Relaxed structures from a DFT study of an adlayer of atomic Si on Al-terminated θ-CuAl2(001)

They can include metastable forms and reference structures, such as a clean host or a free molecule. Learned potentials proposed many of the starting structures, and made any amorphous part.

A slab (Al64Cu24Si12), relaxed in rev-vdW-DF2 with the first 48 atoms held:
100
Lattice="12.0884 0 0 0 12.0884 0 0 0 22.5" pbc="T T F"
Al 3.979 0.957 6
Al 10.023 0.957 6
Al 0.957 2.065 6
Al 7.001 2.065 6
Al 5.088 3.979 6
Al 11.132 3.979 6
Al 2.065 5.088 6
Al 8.11 5.088 6
Al 3.979 7.001 6
Al 10.023 7.001 6
Al 0.957 8.11 6
Al 7.001 8.11 6
Al 5.088 10.023 6
Al 11.132 10.023 6
Al 2.065 11.132 6
Al 8.11 11.132 6
Cu 0 0 7.218
Cu 6.044 0 7.218
Cu 3.022 3.022 7.218
Cu 9.066 3.022 7.218
Cu 0 6.044 7.218
Cu 6.044 6.044 7.218
Cu 3.022 9.066 7.218
Cu 9.066 9.066 7.218
Al 2.065 0.957 8.435
Al 8.11 0.957 8.435
Al 5.088 2.065 8.435
Al 11.132 2.065 8.435
Al 0.957 3.979 8.435
Al 7.001 3.979 8.435
Al 3.979 5.088 8.435
Al 10.023 5.088 8.435
Al 2.065 7.001 8.435
Al 8.11 7.001 8.435
Al 5.088 8.11 8.435
Al 11.132 8.11 8.435
Al 0.957 10.023 8.435
Al 7.001 10.023 8.435
Al 3.979 11.132 8.435
Al 10.023 11.132 8.435
Cu 0 0 9.653
Cu 6.044 0 9.653
Cu 3.022 3.022 9.653
Cu 9.066 3.022 9.653
Cu 0 6.044 9.653
Cu 6.044 6.044 9.653
Cu 3.022 9.066 9.653
Cu 9.066 9.066 9.653
Al 2.094 5.108 10.707
Al 0.862 8.194 10.74
Al 9.987 0.915 10.787
Al 0.986 2.041 10.845
Al 5.126 3.922 10.847
Al 11.112 3.993 10.8
Al 8.073 5.065 10.841
Al 10.014 7.018 10.832
Al 4.056 7.068 10.798
Al 2.07 11.108 10.836
Al 8.07 11.081 10.835
Al 4.01 0.948 10.854
Al 7.048 2.021 10.885
Al 7.018 8.073 10.897
Al 5.093 10.023 10.859
Al 11.084 10.086 10.888
Cu 3.057 3.004 12.125
Cu 9.077 3.009 12.075
Cu 6.013 6.015 12.104
Cu 12.022 6.051 12.091
Cu 3.056 9.108 12.084
Cu 9.075 9.076 12.069
Cu 0.035 12.066 12.083
Cu 6.079 12.057 12.077
Al 2.111 6.963 12.754
Al 0.968 3.926 13.001
Al 11.138 1.989 13.106
Al 9.843 5.198 13.139
Al 2.21 0.783 13.198
Al 3.935 5.094 13.194
Al 7.017 3.899 13.321
Al 7.001 9.94 13.342
Al 8.196 0.954 13.383
Al 5.221 1.983 13.388
Al 8.061 7.075 13.433
Al 5.169 8.09 13.389
Al 11.169 8.128 13.382
Al 0.986 9.949 13.43
Al 4.08 11.055 13.435
Al 10.024 11.179 13.361
Si 0.137 0.024 14.574
Si 3.151 2.9 14.594
Si 9.271 3.087 14.585
Si 0.128 5.918 14.572
Si 6.008 5.87 14.608
Si 2.998 8.783 14.579
Si 9.127 9.103 14.561
Si 6.162 12.01 14.578
Si 11.677 3.542 15.095
Si 2.483 6.408 15.108
Si 1.272 1.85 15.78
Si 4.144 4.793 15.832

A slab (Al64Cu24Si12), relaxed in rev-vdW-DF2 with the first 48 atoms held:
100
Lattice="12.0884 0 0 0 12.0884 0 0 0 22.5" pbc="T T F"
Al 3.979 0.957 6
Al 10.023 0.957 6
Al 0.957 2.065 6
Al 7.001 2.065 6
Al 5.088 3.979 6
Al 11.132 3.979 6
Al 2.065 5.088 6
Al 8.11 5.088 6
Al 3.979 7.001 6
Al 10.023 7.001 6
Al 0.957 8.11 6
Al 7.001 8.11 6
Al 5.088 10.023 6
Al 11.132 10.023 6
Al 2.065 11.132 6
Al 8.11 11.132 6
Cu 0 0 7.218
Cu 6.044 0 7.218
Cu 3.022 3.022 7.218
Cu 9.066 3.022 7.218
Cu 0 6.044 7.218
Cu 6.044 6.044 7.218
Cu 3.022 9.066 7.218
Cu 9.066 9.066 7.218
Al 2.065 0.957 8.435
Al 8.11 0.957 8.435
Al 5.088 2.065 8.435
Al 11.132 2.065 8.435
Al 0.957 3.979 8.435
Al 7.001 3.979 8.435
Al 3.979 5.088 8.435
Al 10.023 5.088 8.435
Al 2.065 7.001 8.435
Al 8.11 7.001 8.435
Al 5.088 8.11 8.435
Al 11.132 8.11 8.435
Al 0.957 10.023 8.435
Al 7.001 10.023 8.435
Al 3.979 11.132 8.435
Al 10.023 11.132 8.435
Cu 0 0 9.653
Cu 6.044 0 9.653
Cu 3.022 3.022 9.653
Cu 9.066 3.022 9.653
Cu 0 6.044 9.653
Cu 6.044 6.044 9.653
Cu 3.022 9.066 9.653
Cu 9.066 9.066 9.653
Al 10.039 0.922 10.74
Al 2.079 5.076 10.737
Al 6.984 2.092 10.804
Al 5.106 3.972 10.819
Al 11.133 3.974 10.832
Al 4.054 7.057 10.786
Al 0.887 8.173 10.754
Al 2.077 11.118 10.843
Al 8.074 11.055 10.785
Al 4.004 0.944 10.873
Al 1.022 2.018 10.877
Al 8.106 5.068 10.866
Al 10.033 7.001 10.852
Al 7.015 8.08 10.888
Al 5.082 10.038 10.882
Al 11.086 10.051 10.863
Cu 3.088 3.002 12.106
Cu 9.11 2.971 12.068
Cu 6.043 6.013 12.116
Cu 12.087 6.011 12.081
Cu 3.042 9.099 12.078
Cu 9.084 9.069 12.103
Cu 0.022 12.031 12.089
Cu 6.073 12.069 12.07
Al 8.283 0.779 12.842
Al 2.156 6.937 12.759
Al 11.235 2.006 13.164
Al 1.03 3.91 13.199
Al 3.989 5.066 13.223
Al 2.309 0.736 13.326
Al 5.256 2.065 13.346
Al 10.021 5.028 13.252
Al 8.196 6.879 13.343
Al 6.98 9.94 13.34
Al 7.113 3.941 13.41
Al 5.141 8.111 13.385
Al 11.152 8.059 13.426
Al 0.93 9.908 13.387
Al 4.199 10.983 13.551
Al 10.184 10.987 13.569
Si 0.173 0.036 14.565
Si 6.357 0.069 14.553
Si 9.149 2.804 14.567
Si 3.125 2.951 14.575
Si 0.122 5.96 14.58
Si 6.033 5.97 14.613
Si 2.956 8.824 14.568
Si 9.014 8.948 14.592
Si 2.519 6.418 15.119
Si 8.764 0.391 15.247
Si 11.479 3.607 15.23
Si 4.203 4.803 15.837

A slab (Al64Cu24Si12), relaxed in rev-vdW-DF2 with the first 48 atoms held:
100
Lattice="12.0884 0 0 0 12.0884 0 0 0 22.5" pbc="T T F"
Al 3.979 0.957 6
Al 10.023 0.957 6
Al 0.957 2.065 6
Al 7.001 2.065 6
Al 5.088 3.979 6
Al 11.132 3.979 6
Al 2.065 5.088 6
Al 8.11 5.088 6
Al 3.979 7.001 6
Al 10.023 7.001 6
Al 0.957 8.11 6
Al 7.001 8.11 6
Al 5.088 10.023 6
Al 11.132 10.023 6
Al 2.065 11.132 6
Al 8.11 11.132 6
Cu 0 0 7.218
Cu 6.044 0 7.218
Cu 3.022 3.022 7.218
Cu 9.066 3.022 7.218
Cu 0 6.044 7.218
Cu 6.044 6.044 7.218
Cu 3.022 9.066 7.218
Cu 9.066 9.066 7.218
Al 2.065 0.957 8.435
Al 8.11 0.957 8.435
Al 5.088 2.065 8.435
Al 11.132 2.065 8.435
Al 0.957 3.979 8.435
Al 7.001 3.979 8.435
Al 3.979 5.088 8.435
Al 10.023 5.088 8.435
Al 2.065 7.001 8.435
Al 8.11 7.001 8.435
Al 5.088 8.11 8.435
Al 11.132 8.11 8.435
Al 0.957 10.023 8.435
Al 7.001 10.023 8.435
Al 3.979 11.132 8.435
Al 10.023 11.132 8.435
Cu 0 0 9.653
Cu 6.044 0 9.653
Cu 3.022 3.022 9.653
Cu 9.066 3.022 9.653
Cu 0 6.044 9.653
Cu 6.044 6.044 9.653
Cu 3.022 9.066 9.653
Cu 9.066 9.066 9.653
Al 2.101 5.097 10.706
Al 0.851 8.202 10.736
Al 9.992 0.913 10.789
Al 4.019 0.956 10.84
Al 1.001 2.032 10.826
Al 5.125 3.934 10.844
Al 11.12 3.979 10.821
Al 10.004 7.007 10.835
Al 4.067 7.062 10.797
Al 2.063 11.104 10.821
Al 8.076 11.075 10.835
Al 7.045 2.033 10.884
Al 8.076 5.07 10.864
Al 7.021 8.067 10.899
Al 5.103 10.022 10.857
Al 11.068 10.094 10.887
Cu 3.069 3.005 12.111
Cu 9.073 3.022 12.088
Cu 6.026 6.008 12.126
Cu 12.019 6.044 12.091
Cu 3.07 9.104 12.07
Cu 9.077 9.066 12.079
Cu 0.028 12.073 12.078
Cu 6.085 12.059 12.07
Al 2.124 6.972 12.729
Al 0.942 3.966 13.015
Al 2.257 0.732 13.143
Al 11.111 2.03 13.108
Al 3.922 5.086 13.207
Al 9.903 5.151 13.231
Al 8.209 0.897 13.341
Al 5.192 2.025 13.343
Al 0.968 9.969 13.34
Al 7.018 3.925 13.423
Al 8.099 7.027 13.406
Al 5.16 8.107 13.405
Al 11.154 8.16 13.412
Al 6.986 9.962 13.352
Al 10.075 11.163 13.403
Al 4.122 11.012 13.46
Si 0.136 0.132 14.566
Si 3.002 2.958 14.579
Si 9.172 3.059 14.601
Si 5.948 5.919 14.643
Si 0.06 6.024 14.561
Si 2.952 8.829 14.56
Si 9.077 9.096 14.567
Si 6.15 12.08 14.57
Si 0.588 2.546 15.097
Si 2.425 6.454 15.102
Si 10.977 4.234 15.794
Si 4.066 4.822 15.845

A slab (Al64Cu24Si12), relaxed in rev-vdW-DF2 with the first 48 atoms held:
100
Lattice="12.0884 0 0 0 12.0884 0 0 0 22.5" pbc="T T F"
Al 3.979 0.957 6
Al 10.023 0.957 6
Al 0.957 2.065 6
Al 7.001 2.065 6
Al 5.088 3.979 6
Al 11.132 3.979 6
Al 2.065 5.088 6
Al 8.11 5.088 6
Al 3.979 7.001 6
Al 10.023 7.001 6
Al 0.957 8.11 6
Al 7.001 8.11 6
Al 5.088 10.023 6
Al 11.132 10.023 6
Al 2.065 11.132 6
Al 8.11 11.132 6
Cu 0 0 7.218
Cu 6.044 0 7.218
Cu 3.022 3.022 7.218
Cu 9.066 3.022 7.218
Cu 0 6.044 7.218
Cu 6.044 6.044 7.218
Cu 3.022 9.066 7.218
Cu 9.066 9.066 7.218
Al 2.065 0.957 8.435
Al 8.11 0.957 8.435
Al 5.088 2.065 8.435
Al 11.132 2.065 8.435
Al 0.957 3.979 8.435
Al 7.001 3.979 8.435
Al 3.979 5.088 8.435
Al 10.023 5.088 8.435
Al 2.065 7.001 8.435
Al 8.11 7.001 8.435
Al 5.088 8.11 8.435
Al 11.132 8.11 8.435
Al 0.957 10.023 8.435
Al 7.001 10.023 8.435
Al 3.979 11.132 8.435
Al 10.023 11.132 8.435
Cu 0 0 9.653
Cu 6.044 0 9.653
Cu 3.022 3.022 9.653
Cu 9.066 3.022 9.653
Cu 0 6.044 9.653
Cu 6.044 6.044 9.653
Cu 3.022 9.066 9.653
Cu 9.066 9.066 9.653
Al 3.994 1 10.79
Al 10.039 1 10.791
Al 5.129 3.937 10.787
Al 11.173 3.937 10.786
Al 2.021 5.069 10.793
Al 8.065 5.07 10.792
Al 3.995 7.044 10.791
Al 10.039 7.045 10.791
Al 5.13 9.98 10.786
Al 11.173 9.981 10.787
Al 2.021 11.114 10.792
Al 8.065 11.114 10.792
Al 0.995 2.026 10.913
Al 7.04 2.026 10.912
Al 0.995 8.07 10.912
Al 7.04 8.07 10.912
Cu 0.009 0.001 12.092
Cu 6.054 0.001 12.092
Cu 3.021 3.01 12.092
Cu 9.065 3.011 12.091
Cu 0.01 6.045 12.092
Cu 6.054 6.044 12.092
Cu 3.021 9.055 12.091
Cu 9.065 9.055 12.091
Al 9.83 5.28 12.85
Al 3.788 11.322 12.849
Al 9.829 11.324 12.85
Al 3.785 5.28 12.85
Al 5.091 2.147 13.338
Al 11.136 2.147 13.338
Al 0.88 3.981 13.348
Al 6.925 3.982 13.348
Al 5.09 8.192 13.338
Al 11.135 8.191 13.338
Al 0.879 10.027 13.347
Al 6.923 10.027 13.349
Al 1.866 1.156 13.707
Al 7.908 1.159 13.706
Al 1.864 7.204 13.706
Al 7.91 7.202 13.704
Si 3.091 3.303 14.546
Si 9.136 3.303 14.546
Si 5.761 5.984 14.547
Si 11.805 5.982 14.547
Si 3.09 9.348 14.547
Si 9.135 9.347 14.546
Si 5.759 12.028 14.548
Si 11.803 12.028 14.547
Si 3.388 5.676 15.287
Si 9.431 5.676 15.287
Si 3.385 11.723 15.285
Si 9.43 11.72 15.287

A slab (Al64Cu24Si16), relaxed in rev-vdW-DF2 with the first 48 atoms held:
104
Lattice="12.0884 0 0 0 12.0884 0 0 0 22.5" pbc="T T F"
Al 3.979 0.957 6
Al 10.023 0.957 6
Al 0.957 2.065 6
Al 7.001 2.065 6
Al 5.088 3.979 6
Al 11.132 3.979 6
Al 2.065 5.088 6
Al 8.11 5.088 6
Al 3.979 7.001 6
Al 10.023 7.001 6
Al 0.957 8.11 6
Al 7.001 8.11 6
Al 5.088 10.023 6
Al 11.132 10.023 6
Al 2.065 11.132 6
Al 8.11 11.132 6
Cu 0 0 7.218
Cu 6.044 0 7.218
Cu 3.022 3.022 7.218
Cu 9.066 3.022 7.218
Cu 0 6.044 7.218
Cu 6.044 6.044 7.218
Cu 3.022 9.066 7.218
Cu 9.066 9.066 7.218
Al 2.065 0.957 8.435
Al 8.11 0.957 8.435
Al 5.088 2.065 8.435
Al 11.132 2.065 8.435
Al 0.957 3.979 8.435
Al 7.001 3.979 8.435
Al 3.979 5.088 8.435
Al 10.023 5.088 8.435
Al 2.065 7.001 8.435
Al 8.11 7.001 8.435
Al 5.088 8.11 8.435
Al 11.132 8.11 8.435
Al 0.957 10.023 8.435
Al 7.001 10.023 8.435
Al 3.979 11.132 8.435
Al 10.023 11.132 8.435
Cu 0 0 9.653
Cu 6.044 0 9.653
Cu 3.022 3.022 9.653
Cu 9.066 3.022 9.653
Cu 0 6.044 9.653
Cu 6.044 6.044 9.653
Cu 3.022 9.066 9.653
Cu 9.066 9.066 9.653
Al 2.092 5.108 10.728
Al 0.906 8.128 10.704
Al 8.125 11.169 10.71
Al 10.019 0.98 10.751
Al 1.007 2.026 10.837
Al 5.093 3.946 10.844
Al 11.151 3.966 10.781
Al 4.025 7.045 10.83
Al 6.974 8.106 10.794
Al 11.133 10.016 10.761
Al 5.044 10.065 10.826
Al 2.135 11.165 10.796
Al 4.043 0.981 10.899
Al 7.011 2.043 10.865
Al 8.049 5.05 10.858
Al 9.996 7.016 10.851
Cu 6.101 0.013 12.12
Cu 3.031 3.015 12.143
Cu 9.025 2.959 12.133
Cu 5.974 6.044 12.139
Cu 3.112 9.085 12.138
Cu 9.131 9.065 12.102
Cu 0.032 12.07 12.1
Cu 11.978 6.129 12.183
Al 2.117 6.919 12.804
Al 9.864 11.317 12.845
Al 0.818 9.81 12.87
Al 6.921 9.911 12.87
Al 11.178 2.087 12.99
Al 0.98 3.983 13.009
Al 9.854 5.163 13.009
Al 2.093 0.836 13.225
Al 6.872 3.803 13.165
Al 8.021 7.1 13.187
Al 3.941 5.025 13.254
Al 3.933 11.101 13.409
Al 5.099 1.873 13.536
Al 5.114 7.98 13.619
Al 8.05 1.158 13.788
Al 11.003 7.941 13.858
Si 2.774 8.794 14.633
Si 9.013 9.411 14.589
Si 6.107 11.738 14.616
Si 12.064 11.789 14.612
Si 3.058 2.815 14.698
Si 9.309 3.256 14.702
Si 0.193 5.757 14.726
Si 6.079 5.752 14.681
Si 11.741 3.342 15.137
Si 2.544 6.362 15.174
Si 8.496 5.561 15.267
Si 6.62 9.355 15.297
Si 0.476 9.461 15.331
Si 9.656 11.751 15.286
Si 1.213 1.559 15.82
Si 4.178 4.706 15.885

A slab (Al64Cu24Si16), relaxed in rev-vdW-DF2 with the first 48 atoms held:
104
Lattice="12.0884 0 0 0 12.0884 0 0 0 22.5" pbc="T T F"
Al 3.979 0.957 6
Al 10.023 0.957 6
Al 0.957 2.065 6
Al 7.001 2.065 6
Al 5.088 3.979 6
Al 11.132 3.979 6
Al 2.065 5.088 6
Al 8.11 5.088 6
Al 3.979 7.001 6
Al 10.023 7.001 6
Al 0.957 8.11 6
Al 7.001 8.11 6
Al 5.088 10.023 6
Al 11.132 10.023 6
Al 2.065 11.132 6
Al 8.11 11.132 6
Cu 0 0 7.218
Cu 6.044 0 7.218
Cu 3.022 3.022 7.218
Cu 9.066 3.022 7.218
Cu 0 6.044 7.218
Cu 6.044 6.044 7.218
Cu 3.022 9.066 7.218
Cu 9.066 9.066 7.218
Al 2.065 0.957 8.435
Al 8.11 0.957 8.435
Al 5.088 2.065 8.435
Al 11.132 2.065 8.435
Al 0.957 3.979 8.435
Al 7.001 3.979 8.435
Al 3.979 5.088 8.435
Al 10.023 5.088 8.435
Al 2.065 7.001 8.435
Al 8.11 7.001 8.435
Al 5.088 8.11 8.435
Al 11.132 8.11 8.435
Al 0.957 10.023 8.435
Al 7.001 10.023 8.435
Al 3.979 11.132 8.435
Al 10.023 11.132 8.435
Cu 0 0 9.653
Cu 6.044 0 9.653
Cu 3.022 3.022 9.653
Cu 9.066 3.022 9.653
Cu 0 6.044 9.653
Cu 6.044 6.044 9.653
Cu 3.022 9.066 9.653
Cu 9.066 9.066 9.653
Al 0.904 8.13 10.72
Al 8.131 11.182 10.693
Al 10.056 0.975 10.804
Al 0.977 2.09 10.766
Al 5.124 3.942 10.816
Al 11.158 3.983 10.775
Al 8.114 5.05 10.849
Al 2.042 5.072 10.828
Al 3.991 7.018 10.837
Al 10.017 6.998 10.804
Al 6.964 8.112 10.764
Al 11.11 10.016 10.788
Al 5.029 10.06 10.822
Al 2.112 11.181 10.828
Al 4.032 1.006 10.876
Al 7.05 2.033 10.882
Cu 9.144 2.957 12.12
Cu 12.065 6.038 12.115
Cu 6.044 6.055 12.104
Cu 9.087 9.042 12.073
Cu 3.069 9.119 12.132
Cu 6.081 12.083 12.121
Cu 3.004 3.11 12.157
Cu 12.048 12.043 12.166
Al 2.085 6.954 12.846
Al 6.875 9.897 12.849
Al 0.814 9.827 12.908
Al 9.766 11.274 12.881
Al 2.117 0.924 12.976
Al 11.444 2.254 12.955
Al 10.054 5.126 13.077
Al 8.132 6.977 13.098
Al 7.079 3.899 13.181
Al 4.059 5.14 13.193
Al 5.267 2.028 13.275
Al 10.955 7.882 13.439
Al 5 7.986 13.435
Al 3.834 10.985 13.616
Al 7.988 1.107 13.738
Al 1.152 4.493 13.787
Si 3.326 2.994 14.602
Si 9.348 3.11 14.635
Si 6.29 5.867 14.633
Si 8.75 9.171 14.557
Si 6.024 11.735 14.603
Si 2.649 8.741 14.706
Si 11.568 11.207 14.776
Si 2.648 6.239 15.15
Si 0.62 1.09 15.166
Si 8.651 5.446 15.24
Si 6.337 9.298 15.216
Si 11.688 3.203 15.326
Si 0.238 8.983 15.253
Si 9.244 11.437 15.328
Si 2.943 0.72 15.398
Si 4.466 4.788 15.836

A slab (Al64Cu24Si16), relaxed in rev-vdW-DF2 with the first 48 atoms held:
104
Lattice="12.0884 0 0 0 12.0884 0 0 0 22.5" pbc="T T F"
Al 3.979 0.957 6
Al 10.023 0.957 6
Al 0.957 2.065 6
Al 7.001 2.065 6
Al 5.088 3.979 6
Al 11.132 3.979 6
Al 2.065 5.088 6
Al 8.11 5.088 6
Al 3.979 7.001 6
Al 10.023 7.001 6
Al 0.957 8.11 6
Al 7.001 8.11 6
Al 5.088 10.023 6
Al 11.132 10.023 6
Al 2.065 11.132 6
Al 8.11 11.132 6
Cu 0 0 7.218
Cu 6.044 0 7.218
Cu 3.022 3.022 7.218
Cu 9.066 3.022 7.218
Cu 0 6.044 7.218
Cu 6.044 6.044 7.218
Cu 3.022 9.066 7.218
Cu 9.066 9.066 7.218
Al 2.065 0.957 8.435
Al 8.11 0.957 8.435
Al 5.088 2.065 8.435
Al 11.132 2.065 8.435
Al 0.957 3.979 8.435
Al 7.001 3.979 8.435
Al 3.979 5.088 8.435
Al 10.023 5.088 8.435
Al 2.065 7.001 8.435
Al 8.11 7.001 8.435
Al 5.088 8.11 8.435
Al 11.132 8.11 8.435
Al 0.957 10.023 8.435
Al 7.001 10.023 8.435
Al 3.979 11.132 8.435
Al 10.023 11.132 8.435
Cu 0 0 9.653
Cu 6.044 0 9.653
Cu 3.022 3.022 9.653
Cu 9.066 3.022 9.653
Cu 0 6.044 9.653
Cu 6.044 6.044 9.653
Cu 3.022 9.066 9.653
Cu 9.066 9.066 9.653
Al 2.112 5.128 10.716
Al 0.896 8.137 10.707
Al 10.004 0.941 10.762
Al 1.018 2.041 10.824
Al 7.01 2.06 10.821
Al 5.105 3.945 10.841
Al 11.145 3.991 10.79
Al 8.055 5.05 10.85
Al 4.052 7.065 10.838
Al 6.96 8.112 10.825
Al 11.122 10.033 10.765
Al 8.072 11.125 10.806
Al 2.142 11.177 10.783
Al 4.049 0.981 10.904
Al 9.975 7.027 10.888
Al 5.059 10.056 10.861
Cu 0.05 0 12.11
Cu 3.055 3.025 12.139
Cu 9.092 3.004 12.101
Cu 6.004 6.003 12.122
Cu 3.082 9.098 12.107
Cu 9.044 9.121 12.078
Cu 6.07 12.065 12.121
Cu 11.976 6.144 12.189
Al 2.128 6.934 12.798
Al 0.847 9.846 12.867
Al 11.235 2.107 12.952
Al 1.007 4.004 12.993
Al 9.808 5.209 13.032
Al 9.969 11.19 12.996
Al 2.221 0.762 13.187
Al 7.018 3.849 13.239
Al 3.97 5.049 13.241
Al 6.863 9.871 13.211
Al 8.055 1.053 13.257
Al 7.922 7.152 13.307
Al 5.221 1.946 13.504
Al 5.074 7.984 13.469
Al 4.044 10.979 13.565
Al 11.155 7.952 13.879
Si 9.014 9.093 14.538
Si 3.136 2.81 14.645
Si 2.801 8.826 14.632
Si 0.066 11.874 14.63
Si 9.405 2.91 14.712
Si 0.228 5.751 14.735
Si 6.072 5.792 14.687
Si 6.179 11.886 14.673
Si 11.8 3.343 15.13
Si 9.746 0.406 15.152
Si 2.589 6.379 15.16
Si 8.438 5.258 15.25
Si 0.523 9.529 15.334
Si 1.311 1.613 15.827
Si 4.2 4.703 15.878
Si 8.039 10.86 15.902

A slab (Al64Cu24Si16), relaxed in rev-vdW-DF2 with the first 48 atoms held:
104
Lattice="12.0884 0 0 0 12.0884 0 0 0 22.5" pbc="T T F"
Al 3.979 0.957 6
Al 10.023 0.957 6
Al 0.957 2.065 6
Al 7.001 2.065 6
Al 5.088 3.979 6
Al 11.132 3.979 6
Al 2.065 5.088 6
Al 8.11 5.088 6
Al 3.979 7.001 6
Al 10.023 7.001 6
Al 0.957 8.11 6
Al 7.001 8.11 6
Al 5.088 10.023 6
Al 11.132 10.023 6
Al 2.065 11.132 6
Al 8.11 11.132 6
Cu 0 0 7.218
Cu 6.044 0 7.218
Cu 3.022 3.022 7.218
Cu 9.066 3.022 7.218
Cu 0 6.044 7.218
Cu 6.044 6.044 7.218
Cu 3.022 9.066 7.218
Cu 9.066 9.066 7.218
Al 2.065 0.957 8.435
Al 8.11 0.957 8.435
Al 5.088 2.065 8.435
Al 11.132 2.065 8.435
Al 0.957 3.979 8.435
Al 7.001 3.979 8.435
Al 3.979 5.088 8.435
Al 10.023 5.088 8.435
Al 2.065 7.001 8.435
Al 8.11 7.001 8.435
Al 5.088 8.11 8.435
Al 11.132 8.11 8.435
Al 0.957 10.023 8.435
Al 7.001 10.023 8.435
Al 3.979 11.132 8.435
Al 10.023 11.132 8.435
Cu 0 0 9.653
Cu 6.044 0 9.653
Cu 3.022 3.022 9.653
Cu 9.066 3.022 9.653
Cu 0 6.044 9.653
Cu 6.044 6.044 9.653
Cu 3.022 9.066 9.653
Cu 9.066 9.066 9.653
Al 2.087 5.104 10.73
Al 0.908 8.13 10.726
Al 6.906 8.18 10.723
Al 9.992 0.945 10.771
Al 1.002 2.056 10.835
Al 7.014 2.056 10.841
Al 5.102 3.929 10.832
Al 11.113 4.007 10.837
Al 4.015 7.05 10.808
Al 11.138 10.014 10.769
Al 8.073 11.093 10.834
Al 2.152 11.188 10.763
Al 4.059 0.978 10.909
Al 8.065 5.025 10.861
Al 9.999 6.999 10.871
Al 5.029 10.079 10.878
Cu 0.067 0.022 12.099
Cu 3.053 3.006 12.132
Cu 5.939 5.99 12.08
Cu 3.091 9.079 12.118
Cu 9.084 9.082 12.111
Cu 6.075 12.032 12.122
Cu 9.071 3.04 12.168
Cu 11.976 6.097 12.184
Al 2.107 6.926 12.806
Al 7.994 6.999 12.871
Al 0.906 9.915 12.865
Al 9.989 11.176 12.927
Al 11.219 2.085 12.981
Al 1.021 3.963 13.024
Al 2.255 0.756 13.188
Al 8.075 1.001 13.235
Al 6.938 3.8 13.231
Al 3.932 5.039 13.233
Al 6.93 9.839 13.228
Al 9.88 5.125 13.3
Al 5.082 8.005 13.432
Al 5.198 1.861 13.504
Al 11.124 8.055 13.576
Al 4.091 10.955 13.594
Si 6.114 5.833 14.594
Si 8.905 8.695 14.622
Si 2.765 8.803 14.649
Si 0.082 11.84 14.63
Si 3.188 2.814 14.658
Si 0.151 5.719 14.711
Si 6.254 11.83 14.703
Si 9.437 2.695 14.83
Si 9.751 0.201 15.144
Si 11.846 3.271 15.156
Si 2.528 6.346 15.167
Si 8.518 6.303 15.234
Si 0.442 9.458 15.287
Si 1.382 1.555 15.809
Si 4.239 4.746 15.844
Si 8.057 10.631 15.87

A slab (Al64Cu24Si20), relaxed in rev-vdW-DF2 with the first 48 atoms held:
108
Lattice="12.0884 0 0 0 12.0884 0 0 0 22.5" pbc="T T F"
Al 3.979 0.957 6
Al 10.023 0.957 6
Al 0.957 2.065 6
Al 7.001 2.065 6
Al 5.088 3.979 6
Al 11.132 3.979 6
Al 2.065 5.088 6
Al 8.11 5.088 6
Al 3.979 7.001 6
Al 10.023 7.001 6
Al 0.957 8.11 6
Al 7.001 8.11 6
Al 5.088 10.023 6
Al 11.132 10.023 6
Al 2.065 11.132 6
Al 8.11 11.132 6
Cu 0 0 7.218
Cu 6.044 0 7.218
Cu 3.022 3.022 7.218
Cu 9.066 3.022 7.218
Cu 0 6.044 7.218
Cu 6.044 6.044 7.218
Cu 3.022 9.066 7.218
Cu 9.066 9.066 7.218
Al 2.065 0.957 8.435
Al 8.11 0.957 8.435
Al 5.088 2.065 8.435
Al 11.132 2.065 8.435
Al 0.957 3.979 8.435
Al 7.001 3.979 8.435
Al 3.979 5.088 8.435
Al 10.023 5.088 8.435
Al 2.065 7.001 8.435
Al 8.11 7.001 8.435
Al 5.088 8.11 8.435
Al 11.132 8.11 8.435
Al 0.957 10.023 8.435
Al 7.001 10.023 8.435
Al 3.979 11.132 8.435
Al 10.023 11.132 8.435
Cu 0 0 9.653
Cu 6.044 0 9.653
Cu 3.022 3.022 9.653
Cu 9.066 3.022 9.653
Cu 0 6.044 9.653
Cu 6.044 6.044 9.653
Cu 3.022 9.066 9.653
Cu 9.066 9.066 9.653
Al 8.163 5.077 10.722
Al 8.163 11.121 10.722
Al 3.948 0.959 10.817
Al 10.086 0.975 10.768
Al 6.934 2.117 10.764
Al 11.142 3.95 10.833
Al 3.948 7.003 10.817
Al 10.086 7.019 10.768
Al 6.934 8.161 10.764
Al 11.142 9.994 10.833
Al 0.976 2.053 10.883
Al 5.011 4.035 10.864
Al 2.048 5.105 10.863
Al 0.976 8.097 10.883
Al 5.011 10.079 10.864
Al 2.048 11.149 10.863
Cu 6.049 0.007 12.135
Cu 12.077 5.99 12.073
Cu 6.049 6.051 12.135
Cu 12.077 12.034 12.073
Cu 9.099 3.033 12.189
Cu 2.98 3.078 12.162
Cu 2.98 9.122 12.162
Cu 9.099 9.077 12.189
Al 8.339 0.723 12.755
Al 8.34 6.767 12.755
Al 6.881 3.852 12.942
Al 6.881 9.896 12.942
Al 11.204 2.028 13.123
Al 11.204 8.072 13.123
Al 4.902 1.939 13.232
Al 3.929 5.28 13.231
Al 4.903 7.984 13.232
Al 3.929 11.324 13.23
Al 2.002 0.988 13.308
Al 0.954 4.011 13.342
Al 2.002 7.032 13.308
Al 0.954 10.055 13.342
Al 10.279 4.91 13.464
Al 10.279 10.955 13.463
Si 6.327 0.181 14.652
Si 8.825 2.716 14.716
Si 3.316 3.326 14.723
Si 6.327 6.225 14.652
Si 8.826 8.76 14.716
Si 3.316 9.371 14.723
Si 8.709 0.301 15.178
Si 0.342 1.342 15.16
Si 6.409 2.741 15.152
Si 8.709 6.345 15.178
Si 0.342 7.385 15.16
Si 6.41 8.785 15.152
Si 12.06 5.02 15.569
Si 12.06 11.065 15.568
Si 5.021 4.605 15.936
Si 5.021 10.649 15.936
Si 9.825 4.428 16.134
Si 9.825 10.473 16.134
Si 1.418 3.235 16.201
Si 1.417 9.279 16.199
